Relaxed structures from a DFT study of Y on Mo's site at the 1/2⟨111⟩ edge dislocation in Mo (Im-3m)

They can include metastable forms and reference structures, such as a clean host or a free molecule. Learned potentials proposed many of the starting structures, and made any amorphous part.

The defect in the dipole's cell (Mo608Y), relaxed in PBEsol with the first 427 atoms held:
609
Lattice="39.4671 0 0 0.48 30.9928 -2.5555 0 0 7.6665" pbc="T T T"
Mo 0.737 15.525 -1.279
Mo 3.352 15.666 -1.283
Mo 16.553 15.688 -1.271
Mo 5.978 15.79 -1.285
Mo 13.926 15.808 -1.269
Mo 8.623 15.868 -1.281
Mo 11.278 15.875 -1.274
Mo 29.684 19.533 -1.282
Mo 27.104 19.623 -1.289
Mo 32.266 19.604 -1.273
Mo 24.531 19.795 -1.278
Mo 34.839 19.768 -1.281
Mo 37.435 19.928 -1.289
Mo 21.933 19.953 -1.27
Mo 0.596 20.058 -1.292
Mo 19.305 20.083 -1.265
Mo 3.249 20.169 -1.292
Mo 16.651 20.191 -1.264
Mo 5.921 20.255 -1.288
Mo 8.605 20.305 -1.281
Mo 11.294 20.31 -1.274
Mo 13.979 20.27 -1.267
Mo 27.971 24.166 -1.327
Mo 25.057 24.304 -1.307
Mo 22.265 24.427 -1.293
Mo 37.087 24.398 -1.264
Mo 19.516 24.539 -1.283
Mo 39.84 24.508 -1.276
Mo 3.116 24.606 -1.279
Mo 16.776 24.633 -1.279
Mo 5.853 24.684 -1.278
Mo 8.585 24.732 -1.278
Mo 11.314 24.739 -1.277
Mo 14.043 24.704 -1.277
Mo 28.253 28.445 -1.284
Mo 31.094 28.434 -1.273
Mo 33.944 28.545 -1.273
Mo 25.401 28.574 -1.285
Mo 22.545 28.731 -1.287
Mo 36.798 28.696 -1.271
Mo 39.632 28.833 -1.274
Mo 19.711 28.874 -1.284
Mo 2.982 28.958 -1.275
Mo 16.897 29.002 -1.282
Mo 5.782 29.067 -1.276
Mo 8.563 29.141 -1.276
Mo 14.105 29.103 -1.283
Mo 11.332 29.156 -1.281
Mo 31.349 24.154 -1.236
Mo 34.287 24.279 -1.249
Mo 7.921 9.15 -0.061
Mo 0.536 0.027 -0.001
Mo 17.433 0.123 -0.001
Mo 3.369 0.162 -0.002
Mo 6.193 0.287 -0.003
Mo 14.602 0.259 -0.001
Mo 8.998 0.365 -0.001
Mo 11.792 0.355 -0.001
Mo 37.024 4.211 -0.005
Mo 0.342 4.321 -0.009
Mo 3.151 4.448 -0.015
Mo 6.005 4.602 -0.018
Mo 14.806 4.567 0.015
Mo 11.882 4.737 0
Mo 8.942 4.756 -0.001
Mo 36.887 8.604 0.007
Mo 39.581 8.703 0.005
Mo 2.783 8.817 0
Mo 5.402 8.957 -0.021
Mo 10.372 9.237 0.008
Mo 36.768 13.08 0.011
Mo 39.395 13.207 0.009
Mo 2.541 13.349 0.006
Mo 5.145 13.5 0.004
Mo 7.76 13.626 0.002
Mo 13.021 13.609 -0.001
Mo 10.391 13.67 0
Mo 34.056 17.456 -0.006
Mo 36.662 17.604 -0.008
Mo 39.271 17.75 -0.011
Mo 2.426 17.883 -0.013
Mo 18.353 17.864 0.012
Mo 5.066 17.995 -0.012
Mo 15.719 17.981 0.014
Mo 7.724 18.072 -0.007
Mo 10.396 18.096 0.002
Mo 13.065 18.064 0.01
Mo 28.889 21.777 -0.039
Mo 31.322 21.8 0.047
Mo 26.404 21.953 -0.046
Mo 33.816 21.99 0.031
Mo 23.836 22.123 -0.01
Mo 36.407 22.143 0.001
Mo 21.19 22.253 0.002
Mo 39.064 22.264 -0.007
Mo 2.286 22.367 -0.008
Mo 15.813 22.448 0.007
Mo 18.508 22.36 0.006
Mo 4.986 22.452 -0.007
Mo 7.693 22.509 -0.004
Mo 10.401 22.529 0.001
Mo 13.109 22.507 0.004
Mo 30.154 26.221 -0.002
Mo 27.205 26.314 -0.014
Mo 33.105 26.345 0.016
Mo 24.314 26.489 -0.017
Mo 35.979 26.508 0.014
Mo 21.483 26.634 -0.013
Mo 38.8 26.642 0.008
Mo 2.124 26.756 0.004
Mo 18.688 26.756 -0.007
Mo 4.898 26.854 0.002
Mo 7.657 26.924 0.001
Mo 10.407 26.95 0
Mo 13.156 26.926 -0.003
Mo 15.914 26.857 -0.004
Mo 32.944 30.681 0
Mo 35.763 30.797 -0.001
Mo 38.594 30.931 -0.001
Mo 12.836 9.119 0.058
Mo 4.847 6.682 1.25
Mo 7.726 6.818 1.226
Mo 26.007 24.257 1.242
Mo 36.157 2.006 1.274
Mo 38.969 2.127 1.272
Mo 2.33 2.26 1.269
Mo 5.179 2.408 1.269
Mo 8.033 2.543 1.271
Mo 13.721 2.477 1.281
Mo 10.875 2.571 1.279
Mo 36.044 6.367 1.277
Mo 38.785 6.46 1.275
Mo 2.066 6.567 1.267
Mo 14.068 6.742 1.31
Mo 11.056 6.852 1.3
Mo 35.934 10.801 1.29
Mo 38.594 10.906 1.29
Mo 1.764 11.03 1.288
Mo 4.369 11.178 1.281
Mo 6.945 11.353 1.271
Mo 12.107 11.42 1.286
Mo 9.524 11.462 1.274
Mo 35.846 15.293 1.283
Mo 38.463 15.43 1.279
Mo 1.608 15.573 1.275
Mo 4.225 15.71 1.271
Mo 6.857 15.822 1.271
Mo 14.804 15.772 1.287
Mo 9.509 15.879 1.276
Mo 12.163 15.86 1.284
Mo 30.546 19.54 1.279
Mo 27.963 19.579 1.267
Mo 25.39 19.734 1.272
Mo 33.125 19.651 1.282
Mo 35.701 19.825 1.271
Mo 22.803 19.905 1.283
Mo 20.184 20.042 1.288
Mo 38.308 19.973 1.265
Mo 1.477 20.097 1.264
Mo 4.138 20.201 1.263
Mo 14.872 20.248 1.29
Mo 17.538 20.157 1.291
Mo 6.814 20.276 1.27
Mo 9.502 20.311 1.276
Mo 12.19 20.302 1.284
Mo 29.027 24.149 1.255
Mo 32.351 24.185 1.327
Mo 35.228 24.321 1.302
Mo 23.188 24.387 1.257
Mo 38.007 24.436 1.286
Mo 1.288 24.542 1.279
Mo 20.43 24.503 1.27
Mo 4.029 24.635 1.277
Mo 17.689 24.604 1.276
Mo 6.765 24.704 1.276
Mo 9.495 24.739 1.278
Mo 12.223 24.732 1.278
Mo 14.953 24.684 1.278
Mo 29.2 28.429 1.274
Mo 26.354 28.522 1.272
Mo 32.042 28.46 1.282
Mo 34.896 28.595 1.284
Mo 23.495 28.68 1.269
Mo 37.745 28.743 1.284
Mo 20.653 28.828 1.27
Mo 1.106 28.876 1.282
Mo 3.917 28.997 1.28
Mo 17.833 28.961 1.272
Mo 6.712 29.097 1.28
Mo 12.255 29.145 1.275
Mo 15.033 29.074 1.272
Mo 9.486 29.154 1.278
Mo 37.95 4.246 2.55
Mo 1.275 4.361 2.545
Mo 4.096 4.495 2.539
Mo 6.971 4.659 2.537
Mo 6.254 9.014 2.521
Mo 8.748 9.203 2.507
Mo 34.926 17.504 2.549
Mo 37.531 17.654 2.547
Mo 0.676 17.796 2.544
Mo 3.303 17.923 2.542
Mo 5.95 18.025 2.544
Mo 29.695 21.763 2.547
Mo 27.233 21.879 2.495
Mo 24.703 22.072 2.538
Mo 0.491 22.3 2.548
Mo 3.185 22.398 2.547
Mo 5.887 22.475 2.549
Mo 25.269 26.432 2.539
Mo 22.421 26.589 2.541
Mo 19.617 26.718 2.547
Mo 1.48 0.072 2.554
Mo 4.312 0.206 2.554
Mo 15.544 0.216 2.554
Mo 7.13 0.321 2.553
Mo 12.727 0.331 2.556
Mo 9.93 0.373 2.554
Mo 35.176 4.148 2.552
Mo 12.871 4.684 2.567
Mo 9.923 4.78 2.555
Mo 37.787 8.635 2.562
Mo 1.008 8.739 2.56
Mo 3.665 8.86 2.552
Mo 13.665 9.045 2.599
Mo 11.18 9.222 2.593
Mo 37.646 13.12 2.566
Mo 0.801 13.253 2.564
Mo 3.409 13.399 2.561
Mo 6.015 13.547 2.559
Mo 13.892 13.569 2.553
Mo 8.635 13.652 2.557
Mo 11.269 13.661 2.556
Mo 32.312 17.377 2.552
Mo 19.227 17.82 2.566
Mo 16.6 17.945 2.569
Mo 13.952 18.041 2.567
Mo 8.614 18.086 2.55
Mo 11.287 18.092 2.56
Mo 32.148 21.854 2.614
Mo 34.668 22.046 2.574
Mo 22.076 22.214 2.556
Mo 37.289 22.186 2.553
Mo 19.405 22.326 2.561
Mo 16.712 22.421 2.562
Mo 8.596 22.52 2.553
Mo 11.304 22.526 2.557
Mo 14.012 22.491 2.56
Mo 31.135 26.246 2.554
Mo 28.195 26.261 2.554
Mo 34.071 26.401 2.572
Mo 36.924 26.555 2.568
Mo 39.732 26.682 2.562
Mo 3.05 26.791 2.558
Mo 16.837 26.826 2.55
Mo 5.819 26.882 2.557
Mo 8.574 26.938 2.556
Mo 11.323 26.948 2.554
Mo 14.074 26.907 2.552
Mo 33.881 30.716 2.556
Mo 36.706 30.841 2.555
Mo 39.539 30.976 2.555
Mo 34.292 1.935 3.829
Mo 37.092 2.045 3.829
Mo 0.443 2.17 3.827
Mo 3.277 2.308 3.824
Mo 14.674 2.425 3.839
Mo 6.132 2.458 3.825
Mo 8.98 2.568 3.826
Mo 11.822 2.555 3.837
Mo 36.957 6.397 3.832
Mo 0.233 6.494 3.828
Mo 2.987 6.605 3.816
Mo 5.788 6.724 3.801
Mo 8.73 6.847 3.791
Mo 36.823 10.834 3.845
Mo 39.476 10.945 3.845
Mo 2.636 11.076 3.842
Mo 5.231 11.236 3.833
Mo 7.805 11.399 3.826
Mo 12.967 11.376 3.841
Mo 10.387 11.468 3.835
Mo 34.094 15.213 3.839
Mo 36.719 15.337 3.837
Mo 39.334 15.478 3.833
Mo 2.48 15.62 3.828
Mo 15.679 15.732 3.841
Mo 5.101 15.752 3.825
Mo 7.739 15.848 3.828
Mo 13.045 15.837 3.841
Mo 10.394 15.881 3.835
Mo 28.822 19.548 3.825
Mo 31.406 19.565 3.838
Mo 26.245 19.673 3.825
Mo 33.982 19.707 3.835
Mo 23.668 19.852 3.836
Mo 36.566 19.879 3.825
Mo 21.06 19.999 3.843
Mo 39.184 20.016 3.82
Mo 2.362 20.134 3.819
Mo 18.423 20.121 3.846
Mo 5.028 20.23 3.821
Mo 15.762 20.221 3.846
Mo 7.709 20.293 3.827
Mo 10.398 20.313 3.834
Mo 13.085 20.288 3.841
Mo 30.25 24.149 3.846
Mo 26.979 24.205 3.786
Mo 24.119 24.346 3.808
Mo 21.346 24.466 3.824
Mo 38.925 24.473 3.838
Mo 2.202 24.575 3.833
Mo 18.602 24.572 3.83
Mo 4.942 24.661 3.832
Mo 7.675 24.72 3.832
Mo 10.405 24.741 3.833
Mo 13.133 24.72 3.833
Mo 15.864 24.66 3.832
Mo 30.148 28.426 3.835
Mo 27.305 28.478 3.828
Mo 32.991 28.498 3.837
Mo 24.448 28.627 3.825
Mo 35.848 28.646 3.84
Mo 21.598 28.781 3.825
Mo 38.689 28.789 3.839
Mo 2.045 28.918 3.836
Mo 18.771 28.919 3.827
Mo 4.851 29.034 3.835
Mo 15.964 29.04 3.828
Mo 7.638 29.122 3.835
Mo 13.179 29.128 3.829
Mo 10.409 29.159 3.832
Mo 12.106 6.833 3.881
Mo 33.33 24.232 3.87
Mo 36.161 24.359 3.853
Mo 2.425 0.117 5.11
Mo 5.254 0.248 5.109
Mo 16.488 0.17 5.109
Mo 8.065 0.348 5.109
Mo 13.663 0.298 5.111
Mo 10.86 0.369 5.109
Mo 36.099 4.179 5.106
Mo 38.878 4.283 5.103
Mo 2.211 4.403 5.099
Mo 5.047 4.546 5.093
Mo 13.843 4.626 5.127
Mo 7.948 4.712 5.099
Mo 10.895 4.772 5.108
Mo 38.685 8.668 5.117
Mo 1.898 8.776 5.114
Mo 4.54 8.907 5.101
Mo 7.095 9.082 5.061
Mo 9.574 9.234 5.087
Mo 35.888 13.042 5.121
Mo 38.521 13.163 5.121
Mo 1.672 13.3 5.119
Mo 4.277 13.45 5.115
Mo 14.762 13.523 5.107
Mo 6.886 13.59 5.114
Mo 12.146 13.64 5.111
Mo 9.513 13.667 5.112
Mo 33.185 17.413 5.106
Mo 35.794 17.554 5.105
Mo 38.4 17.703 5.101
Mo 1.55 17.84 5.099
Mo 17.478 17.906 5.124
Mo 4.184 17.96 5.098
Mo 14.837 18.013 5.123
Mo 6.836 18.051 5.101
Mo 9.504 18.094 5.109
Mo 12.177 18.081 5.118
Mo 28.059 21.819 5.053
Mo 30.495 21.768 5.135
Mo 25.558 22.018 5.081
Mo 35.532 22.096 5.119
Mo 22.958 22.17 5.108
Mo 38.174 22.226 5.106
Mo 1.388 22.334 5.103
Mo 20.299 22.291 5.116
Mo 4.085 22.426 5.103
Mo 17.611 22.392 5.118
Mo 6.79 22.494 5.105
Mo 9.499 22.527 5.11
Mo 12.207 22.519 5.113
Mo 14.913 22.471 5.117
Mo 29.181 26.228 5.112
Mo 32.129 26.291 5.121
Mo 26.233 26.372 5.093
Mo 23.365 26.541 5.095
Mo 35.029 26.457 5.126
Mo 37.864 26.6 5.121
Mo 1.196 26.72 5.116
Mo 20.548 26.677 5.101
Mo 3.974 26.824 5.113
Mo 17.761 26.792 5.105
Mo 6.739 26.905 5.112
Mo 9.491 26.947 5.111
Mo 12.239 26.94 5.108
Mo 14.993 26.884 5.107
Mo 32.009 30.654 5.112
Mo 34.821 30.755 5.111
Mo 37.65 30.886 5.111
Mo 12.011 9.179 5.168
Mo 32.975 21.922 5.159
Mo 6.746 6.771 6.35
Mo 35.223 1.969 6.385
Mo 38.03 2.085 6.383
Mo 1.385 2.214 6.382
Mo 4.227 2.357 6.38
Mo 15.628 2.372 6.396
Mo 7.084 2.505 6.384
Mo 12.77 2.521 6.391
Mo 9.927 2.575 6.386
Mo 37.871 6.428 6.387
Mo 1.149 6.53 6.381
Mo 3.913 6.644 6.367
Mo 13.098 6.794 6.433
Mo 9.837 6.851 6.375
Mo 37.71 10.868 6.401
Mo 0.888 10.987 6.401
Mo 3.505 11.125 6.396
Mo 6.089 11.297 6.385
Mo 13.826 11.325 6.396
Mo 8.665 11.438 6.381
Mo 11.248 11.452 6.396
Mo 34.971 15.251 6.394
Mo 37.592 15.383 6.391
Mo 19.163 15.551 -1.276
Mo 28.76 4.04 0.005
Mo 26.01 4.077 0.008
Mo 31.508 4.058 -0.003
Mo 34.257 4.12 -0.005
Mo 23.234 4.171 -0.001
Mo 20.449 4.276 0.005
Mo 17.647 4.408 0.014
Mo 28.79 8.474 -0.01
Mo 31.486 8.481 -0.005
Mo 34.189 8.527 0.004
Mo 23.339 8.579 0.028
Mo 20.651 8.674 0.009
Mo 17.99 8.786 -0.003
Mo 15.364 8.927 0.018
Mo 28.793 12.921 -0.001
Mo 31.465 12.922 0.003
Mo 26.13 12.977 -0.007
Mo 34.124 12.978 0.008
Mo 23.472 13.055 -0.022
Mo 20.839 13.185 -0.014
Mo 18.228 13.324 -0.007
Mo 15.629 13.475 -0.004
Mo 28.804 17.342 -0.001
Mo 26.179 17.436 -0.001
Mo 31.438 17.352 -0.003
Mo 23.573 17.579 0.002
Mo 20.968 17.732 0.007
Mo 30.148 30.623 0
Mo 27.348 30.665 -0.002
Mo 24.531 30.778 0
Mo 21.695 30.922 -0.002
Mo 26.098 8.505 0.051
Mo 27.825 1.843 1.278
Mo 30.592 1.843 1.276
Mo 25.04 1.924 1.281
Mo 33.366 1.903 1.274
Mo 22.234 2.026 1.283
Mo 19.415 2.166 1.283
Mo 16.576 2.317 1.285
Mo 25.12 6.301 1.277
Mo 27.875 6.253 1.268
Mo 30.589 6.258 1.272
Mo 33.314 6.297 1.275
Mo 22.359 6.382 1.286
Mo 19.631 6.493 1.287
Mo 16.88 6.612 1.297
Mo 27.903 10.713 1.262
Mo 30.581 10.694 1.273
Mo 33.263 10.727 1.283
Mo 25.2 10.767 1.262
Mo 22.514 10.859 1.27
Mo 19.878 10.962 1.269
Mo 17.262 11.096 1.272
Mo 14.679 11.265 1.281
Mo 30.568 15.127 1.278
Mo 25.268 15.229 1.266
Mo 27.914 15.152 1.269
Mo 33.217 15.183 1.283
Mo 22.642 15.368 1.269
Mo 20.032 15.504 1.276
Mo 17.423 15.645 1.283
Mo 26.985 8.493 2.512
Mo 29.688 8.472 2.537
Mo 24.222 8.553 2.489
Mo 27.008 12.938 2.549
Mo 24.343 13.038 2.533
Mo 21.712 13.149 2.536
Mo 19.096 13.278 2.546
Mo 18.376 0.072 2.554
Mo 29.674 4.045 2.555
Mo 24.149 4.128 2.552
Mo 26.919 4.072 2.561
Mo 32.422 4.075 2.551
Mo 21.375 4.231 2.556
Mo 18.582 4.36 2.566
Mo 15.759 4.51 2.572
Mo 32.385 8.493 2.558
Mo 21.544 8.641 2.554
Mo 35.092 8.55 2.559
Mo 18.874 8.747 2.556
Mo 16.232 8.876 2.563
Mo 29.683 12.91 2.554
Mo 32.353 12.934 2.56
Mo 35.008 13.009 2.565
Mo 16.496 13.423 2.551
Mo 29.683 17.336 2.554
Mo 27.051 17.393 2.554
Mo 24.441 17.531 2.557
Mo 21.838 17.681 2.561
Mo 28.283 30.641 2.554
Mo 31.076 30.635 2.556
Mo 25.473 30.737 2.554
Mo 22.64 30.872 2.555
Mo 28.743 1.841 3.832
Mo 25.97 1.891 3.837
Mo 31.515 1.857 3.829
Mo 23.173 1.99 3.837
Mo 20.355 2.118 3.839
Mo 17.526 2.265 3.84
Mo 26.061 6.227 3.795
Mo 23.269 6.339 3.823
Mo 28.774 6.254 3.824
Mo 31.495 6.267 3.83
Mo 34.223 6.317 3.83
Mo 20.536 6.447 3.833
Mo 28.789 10.697 3.821
Mo 31.473 10.699 3.833
Mo 34.155 10.749 3.84
Mo 23.401 10.839 3.808
Mo 26.114 10.795 3.784
Mo 20.752 10.933 3.818
Mo 18.132 11.045 3.828
Mo 15.536 11.205 3.832
Mo 28.795 15.129 3.826
Mo 31.452 15.138 3.834
Mo 26.146 15.198 3.822
Mo 23.517 15.319 3.823
Mo 20.901 15.459 3.83
Mo 18.293 15.598 3.837
Mo 17.803 6.574 3.85
Mo 15.012 6.694 3.86
Mo 19.323 0.025 5.109
Mo 27.849 4.043 5.117
Mo 30.59 4.048 5.108
Mo 25.081 4.099 5.113
Mo 33.339 4.096 5.107
Mo 22.297 4.192 5.109
Mo 19.518 4.317 5.12
Mo 16.705 4.457 5.126
Y 25.16 8.523 5.103
Mo 27.95 8.481 5.106
Mo 30.575 8.474 5.105
Mo 33.294 8.508 5.112
Mo 22.378 8.612 5.102
Mo 35.988 8.576 5.117
Mo 19.771 8.708 5.11
Mo 17.102 8.829 5.115
Mo 14.512 8.982 5.139
Mo 27.906 12.936 5.107
Mo 30.574 12.912 5.111
Mo 25.235 13.006 5.095
Mo 33.24 12.953 5.118
Mo 22.583 13.113 5.09
Mo 19.967 13.23 5.1
Mo 17.361 13.373 5.105
Mo 30.559 17.336 5.109
Mo 27.927 17.363 5.109
Mo 25.309 17.479 5.112
Mo 22.705 17.632 5.115
Mo 20.099 17.775 5.119
Mo 29.215 30.629 5.112
Mo 26.411 30.696 5.109
Mo 23.587 30.826 5.11
Mo 20.747 30.967 5.109
Mo 29.671 1.835 6.387
Mo 26.898 1.865 6.391
Mo 32.439 1.877 6.385
Mo 24.109 1.955 6.391
Mo 21.301 2.076 6.395
Mo 18.472 2.215 6.396
Mo 29.688 6.244 6.389
Mo 24.178 6.274 6.427
Mo 26.967 6.251 6.397
Mo 32.403 6.282 6.383
Mo 35.136 6.34 6.387
Mo 21.456 6.422 6.397
Mo 18.72 6.532 6.398
Mo 15.951 6.653 6.414
Mo 27.008 10.74 6.387
Mo 29.691 10.703 6.388
Mo 32.368 10.708 6.388
Mo 24.287 10.847 6.406
Mo 35.048 10.774 6.399
Mo 21.637 10.885 6.379
Mo 19.005 11.003 6.379
Mo 16.399 11.148 6.386
Mo 29.684 15.127 6.384
Mo 27.029 15.171 6.379
Mo 32.335 15.157 6.392
Mo 24.392 15.273 6.377
Mo 21.775 15.406 6.384

The defect in the perfect supercell (Mo215Y), relaxed in PBEsol with the first 40 atoms held:
216
Lattice="21.6841 0 0 10.8421 19.9182 3.8332 0 0 7.6665" pbc="T T T"
Mo 13.553 0 0
Mo 14.456 0 2.556
Mo 14.456 8.853 2.556
Mo 9.035 13.279 2.556
Mo 11.746 13.279 2.556
Mo 14.456 13.279 2.556
Mo 17.167 13.279 2.556
Mo 13.553 2.213 3.833
Mo 13.553 6.639 3.833
Mo 13.553 11.066 3.833
Mo 21.684 15.492 3.833
Mo 24.395 15.492 3.833
Mo 27.105 15.492 3.833
Mo 12.649 0 5.111
Mo 12.649 8.853 5.111
Mo 9.939 13.279 5.111
Mo 12.649 13.279 5.111
Mo 15.36 13.279 5.111
Mo 18.07 13.279 5.111
Mo 23.491 17.705 5.111
Mo 26.202 17.705 5.111
Mo 11.746 11.066 6.389
Mo 14.456 11.066 6.389
Mo 19.877 15.492 6.389
Mo 22.588 15.492 6.389
Mo 25.298 15.492 6.389
Mo 28.009 15.492 6.389
Mo 13.553 8.853 7.667
Mo 10.842 13.279 7.667
Mo 13.553 13.279 7.667
Mo 16.263 13.279 7.667
Mo 24.395 17.705 7.667
Mo 12.649 11.066 8.944
Mo 15.36 11.066 8.944
Mo 20.781 15.492 8.944
Mo 23.491 15.492 8.944
Mo 26.202 15.492 8.944
Mo 28.912 15.492 8.944
Mo 22.588 17.705 10.222
Mo 25.298 17.705 10.222
Mo 10.845 -0.002 -0.001
Mo 16.259 -0.001 0.001
Mo 1.781 2.145 1.314
Mo 4.542 2.184 1.287
Mo 7.248 2.195 1.28
Mo 9.943 2.214 1.273
Mo 12.652 2.211 1.278
Mo 15.356 2.212 1.28
Mo 18.064 2.211 1.28
Mo 20.767 2.207 1.284
Mo 12.652 6.642 1.278
Mo 15.356 6.641 1.28
Mo 18.065 6.643 1.281
Mo 20.766 6.647 1.284
Mo 4.541 6.668 1.287
Mo 7.246 6.654 1.28
Mo 23.465 6.707 1.315
Mo 6.346 4.426 2.55
Mo 0.901 -0.002 2.55
Mo 11.747 -0.001 2.554
Mo 3.654 4.426 2.615
Mo 9.043 4.425 2.551
Mo 11.75 4.426 2.554
Mo 14.453 4.426 2.556
Mo 17.161 4.427 2.555
Mo 19.86 4.427 2.571
Mo 22.566 4.428 2.59
Mo 6.333 8.865 2.56
Mo 9.043 8.858 2.556
Mo 11.748 8.853 2.555
Mo 17.162 8.856 2.558
Mo 19.871 8.861 2.554
Mo 22.585 8.855 2.551
Mo 25.308 8.87 2.562
Mo 28.009 13.28 2.557
Mo 2.71 2.197 3.832
Mo 5.445 2.196 3.826
Mo 8.142 2.208 3.829
Mo 10.848 2.212 3.831
Mo 16.258 2.212 3.835
Mo 18.963 2.209 3.837
Mo 21.661 2.199 3.84
Mo 8.142 6.644 3.83
Mo 10.847 6.64 3.831
Mo 16.258 6.64 3.835
Mo 18.963 6.645 3.837
Mo 5.444 6.654 3.827
Mo 21.66 6.657 3.84
Mo 24.395 6.655 3.834
Mo 8.137 11.07 3.834
Mo 10.845 11.066 3.834
Mo 16.26 11.068 3.833
Mo 18.97 11.071 3.833
Mo 21.68 11.078 3.835
Mo 24.395 11.068 3.833
Mo 27.11 11.078 3.832
Mo 10.841 15.488 3.833
Mo 13.553 15.488 3.833
Mo 16.264 15.488 3.834
Mo 18.975 15.49 3.834
Mo 29.815 15.491 3.832
Mo 13.553 19.899 3.834
Mo 16.275 19.9 3.841
Mo 18.981 19.912 3.832
Mo 29.809 19.913 3.834
Mo 15.358 0 5.112
Mo 4.539 4.425 5.076
Mo 7.245 4.425 5.096
Mo 9.944 4.426 5.112
Mo 12.652 4.426 5.11
Mo 15.356 4.426 5.112
Mo 18.062 4.427 5.115
Mo 20.76 4.427 5.117
Mo 23.452 4.427 5.051
Mo 7.236 8.858 5.112
Mo 9.944 8.856 5.109
Mo 15.358 8.853 5.112
Mo 18.062 8.86 5.11
Mo 20.772 8.867 5.106
Mo 23.481 8.871 5.103
Mo 26.204 8.854 5.116
Mo 7.23 13.282 5.112
Mo 20.78 13.281 5.11
Mo 23.492 13.285 5.111
Mo 26.201 13.282 5.112
Mo 9.937 17.701 5.113
Mo 12.649 17.699 5.111
Mo 15.362 17.697 5.111
Mo 18.077 17.698 5.111
Mo 20.784 17.702 5.111
Mo 28.909 17.702 5.111
Mo 3.64 2.145 6.351
Mo 6.34 2.206 6.383
Mo 9.041 2.209 6.386
Mo 11.749 2.212 6.387
Mo 14.453 2.211 6.389
Mo 17.162 2.214 6.394
Mo 19.859 2.199 6.386
Mo 22.564 2.184 6.38
Mo 6.338 6.646 6.383
Mo 9.041 6.642 6.387
Mo 11.749 6.641 6.387
Mo 14.453 6.642 6.389
Mo 17.162 6.639 6.393
Mo 19.857 6.658 6.386
Mo 22.563 6.668 6.379
Mo 25.324 6.708 6.353
Mo 6.327 11.07 6.387
Mo 9.039 11.069 6.389
Mo 17.164 11.069 6.389
Mo 19.871 11.073 6.389
Mo 22.585 11.074 6.389
Mo 25.298 11.072 6.389
Mo 9.033 15.489 6.388
Mo 11.746 15.489 6.388
Mo 14.455 15.486 6.389
Mo 17.168 15.49 6.39
Mo 14.466 19.9 6.397
Mo 17.175 19.904 6.394
Mo 19.886 19.912 6.389
Mo 28.004 19.915 6.391
Mo 30.712 19.912 6.388
Y 2.711 4.426 7.667
Mo 5.507 4.424 7.666
Mo 8.133 4.426 7.662
Mo 10.852 4.426 7.665
Mo 13.553 4.426 7.666
Mo 16.253 4.427 7.668
Mo 18.972 4.426 7.671
Mo 21.598 4.429 7.666
Mo 5.435 8.87 7.672
Mo 8.138 8.858 7.665
Mo 10.846 8.854 7.666
Mo 16.26 8.855 7.667
Mo 18.967 8.859 7.667
Mo 21.672 8.871 7.659
Mo 24.395 8.871 7.666
Mo 8.132 13.28 7.668
Mo 18.973 13.281 7.666
Mo 21.683 13.283 7.666
Mo 24.394 13.282 7.667
Mo 27.107 13.283 7.667
Mo 10.837 17.693 7.668
Mo 13.553 17.703 7.666
Mo 16.267 17.692 7.665
Mo 18.978 17.7 7.667
Mo 21.687 17.703 7.667
Mo 27.103 17.704 7.666
Mo 29.811 17.701 7.666
Mo 9.943 6.639 8.94
Mo 7.234 11.072 8.944
Mo 9.942 11.068 8.944
Mo 18.067 11.07 8.945
Mo 20.78 11.069 8.946
Mo 23.491 11.072 8.945
Mo 26.204 11.074 8.944
Mo 9.938 15.491 8.943
Mo 12.649 15.486 8.945
Mo 15.36 15.489 8.945
Mo 18.072 15.489 8.946
Mo 12.639 19.901 8.938
Mo 15.363 19.915 8.949
Mo 18.077 19.91 8.945
Mo 20.786 19.915 8.942
Mo 28.905 19.913 8.944
Mo 31.615 19.906 8.94
Mo 19.876 13.282 10.22
Mo 22.588 13.282 10.222
Mo 25.298 13.285 10.221
Mo 11.743 17.697 10.223
Mo 14.456 17.699 10.222
Mo 17.168 17.701 10.22
Mo 19.881 17.701 10.221
Mo 28.005 17.703 10.222
Mo 30.714 17.699 10.222
Mo 32.513 19.901 11.495
